Relaxed structures from a DFT study of NO adsorbed on bare Si(100), with buckled dimers (p(2×2))

They can include metastable forms and reference structures, such as a clean host or a free molecule. Learned potentials proposed many of the starting structures, and made any amorphous part.

A slab (H16NOSi56, net moment 1 μB), relaxed in r2SCAN+rVV10 with the first 32 atoms held:
74
Lattice="10.8715 0 0 0 10.8715 0 0 0 26" pbc="T T F"
H 0.814 0.797 5.007
H 6.227 0.815 5
H 1.92 1.904 5.007
H 7.338 1.927 5
H 3.515 3.532 5.007
H 8.969 3.509 5
H 4.622 4.638 5.007
H 10.08 4.62 5
H 6.25 6.233 5.007
H 0.791 6.251 5
H 7.356 7.339 5.007
H 1.903 7.362 5
H 3.533 8.945 5
H 8.951 8.968 5.007
H 4.644 10.056 5
H 10.057 10.074 5.007
Si 0 0 5.929
Si 5.436 0 5.929
Si 2.718 2.718 5.929
Si 8.154 2.718 5.929
Si 0 5.436 5.929
Si 5.436 5.436 5.929
Si 2.718 8.154 5.929
Si 8.154 8.154 5.929
Si 4.077 1.359 7.287
Si 9.513 1.359 7.287
Si 1.359 4.077 7.287
Si 6.795 4.077 7.287
Si 4.077 6.795 7.287
Si 9.513 6.795 7.287
Si 1.359 9.513 7.287
Si 6.795 9.513 7.287
Si 2.724 0.01 8.639
Si 8.143 0.006 8.648
Si 5.497 2.652 8.627
Si 2.709 5.445 8.629
Si 0 8.131 8.643
Si 5.409 8.182 8.649
Si 10.832 2.764 8.652
Si 8.176 5.425 8.664
Si 1.328 1.377 9.927
Si 4.078 4.003 9.852
Si 6.759 6.78 9.944
Si 1.356 6.791 10.037
Si 9.478 9.482 9.958
Si 6.837 1.338 10.103
Si 9.526 4.105 10.13
Si 4.086 9.568 10.059
Si 2.737 2.704 11.236
Si 5.416 5.319 11.191
Si 10.847 0.001 11.251
Si 8.116 8.107 11.322
Si 2.647 8.239 11.374
Si 5.458 0.004 11.516
Si 8.167 2.72 11.52
Si 0.078 5.458 11.52
Si 4.196 6.881 12.44
Si 9.725 1.435 12.802
Si 4.128 1.525 12.766
Si 1.542 4.015 12.768
Si 6.661 4.079 12.766
Si 9.565 6.927 12.767
Si 1.233 9.55 12.763
Si 6.859 9.471 12.864
Si 2.069 0.733 13.483
Si 8.974 10.228 13.526
Si 7.757 5.88 13.793
Si 6.016 7.436 13.774
Si 3.592 4.613 13.878
N 3.78 6.328 14.136
Si 0.555 2.349 14.207
Si 10.482 8.597 14.204
Si 5.197 2.981 14.332
O 4.915 6.837 14.962

A slab (H16NOSi56, net moment 1 μB), relaxed in r2SCAN+rVV10 with the first 32 atoms held:
74
Lattice="10.8715 0 0 0 10.8715 0 0 0 26" pbc="T T F"
H 0.814 0.797 5.007
H 6.227 0.815 5
H 1.92 1.904 5.007
H 7.338 1.927 5
H 3.515 3.532 5.007
H 8.969 3.509 5
H 4.622 4.638 5.007
H 10.08 4.62 5
H 6.25 6.233 5.007
H 0.791 6.251 5
H 7.356 7.339 5.007
H 1.903 7.362 5
H 3.533 8.945 5
H 8.951 8.968 5.007
H 4.644 10.056 5
H 10.057 10.074 5.007
Si 0 0 5.929
Si 5.436 0 5.929
Si 2.718 2.718 5.929
Si 8.154 2.718 5.929
Si 0 5.436 5.929
Si 5.436 5.436 5.929
Si 2.718 8.154 5.929
Si 8.154 8.154 5.929
Si 4.077 1.359 7.287
Si 9.513 1.359 7.287
Si 1.359 4.077 7.287
Si 6.795 4.077 7.287
Si 4.077 6.795 7.287
Si 9.513 6.795 7.287
Si 1.359 9.513 7.287
Si 6.795 9.513 7.287
Si 5.483 2.671 8.644
Si 10.83 2.752 8.639
Si 2.709 5.445 8.645
Si 8.163 5.43 8.64
Si 0.039 8.116 8.648
Si 5.402 8.195 8.639
Si 2.724 10.863 8.64
Si 8.141 0.013 8.652
Si 1.331 1.368 9.914
Si 4.1 4.053 9.902
Si 6.786 6.822 9.914
Si 9.529 9.496 9.92
Si 6.811 1.343 10.111
Si 9.488 4.088 10.074
Si 1.377 6.777 10.095
Si 4.066 9.538 10.074
Si 2.715 2.717 11.228
Si 5.436 5.439 11.227
Si 10.844 0.021 11.253
Si 8.133 8.181 11.252
Si 5.414 -0.001 11.505
Si 8.155 2.74 11.505
Si 0.009 5.4 11.477
Si 2.754 8.145 11.477
Si 9.464 6.832 12.726
Si 1.322 9.562 12.726
Si 9.638 1.38 12.765
Si 4.078 1.521 12.767
Si 1.359 3.92 12.763
Si 6.633 4.077 12.767
Si 4.234 6.795 12.763
Si 6.774 9.387 12.765
Si 2.006 0.771 13.512
Si 3.415 4.739 13.492
Si 7.383 6.148 13.512
Si 10.292 8.734 13.808
Si 8.655 10.37 13.763
Si 0.41 2.303 14.229
Si 4.986 3.168 14.223
Si 5.851 7.743 14.23
O 8.943 10.082 15.474
N 9.919 9.105 15.577

A slab (H16NOSi56, net moment 1 μB), relaxed in r2SCAN+rVV10 with the first 32 atoms held:
74
Lattice="10.8715 0 0 0 10.8715 0 0 0 26" pbc="T T F"
H 0.814 0.797 5.007
H 6.227 0.815 5
H 1.92 1.904 5.007
H 7.338 1.927 5
H 3.515 3.532 5.007
H 8.969 3.509 5
H 4.622 4.638 5.007
H 10.08 4.62 5
H 6.25 6.233 5.007
H 0.791 6.251 5
H 7.356 7.339 5.007
H 1.903 7.362 5
H 3.533 8.945 5
H 8.951 8.968 5.007
H 4.644 10.056 5
H 10.057 10.074 5.007
Si 0 0 5.929
Si 5.436 0 5.929
Si 2.718 2.718 5.929
Si 8.154 2.718 5.929
Si 0 5.436 5.929
Si 5.436 5.436 5.929
Si 2.718 8.154 5.929
Si 8.154 8.154 5.929
Si 4.077 1.359 7.287
Si 9.513 1.359 7.287
Si 1.359 4.077 7.287
Si 6.795 4.077 7.287
Si 4.077 6.795 7.287
Si 9.513 6.795 7.287
Si 1.359 9.513 7.287
Si 6.795 9.513 7.287
Si 8.149 0.007 8.648
Si 5.479 2.671 8.641
Si 2.714 5.429 8.616
Si 8.162 5.428 8.649
Si 0.033 8.124 8.632
Si 10.848 2.744 8.66
Si 5.378 8.219 8.651
Si 2.729 10.863 8.651
Si 4.096 4.059 9.896
Si 6.764 6.832 9.896
Si 9.548 9.508 9.928
Si 1.354 1.359 9.952
Si 1.371 6.751 10.019
Si 6.805 1.328 10.093
Si 9.5 4.088 10.091
Si 4.035 9.546 10.131
Si 2.756 2.712 11.247
Si 5.432 5.443 11.218
Si 8.144 8.168 11.231
Si 0.063 10.814 11.306
Si 2.673 8.084 11.44
Si 5.423 0.037 11.546
Si 8.146 2.72 11.485
Si 10.862 5.475 11.463
Si 9.592 1.3 12.74
Si 1.425 4.056 12.707
Si 6.695 4.135 12.73
Si 4.219 6.829 12.736
Si 4.221 1.695 12.8
Si 9.516 6.959 12.753
Si 1.16 9.307 12.792
Si 6.78 9.382 12.77
Si 7.466 6.181 13.439
Si 3.511 4.769 13.498
Si 8.858 10.095 13.515
N 2.505 9.995 13.693
Si 0.541 2.24 13.877
Si 2.435 0.837 13.979
Si 5.87 7.72 14.206
Si 5.141 3.276 14.293
Si 10.395 8.518 14.29
O 2.286 10.535 15.149
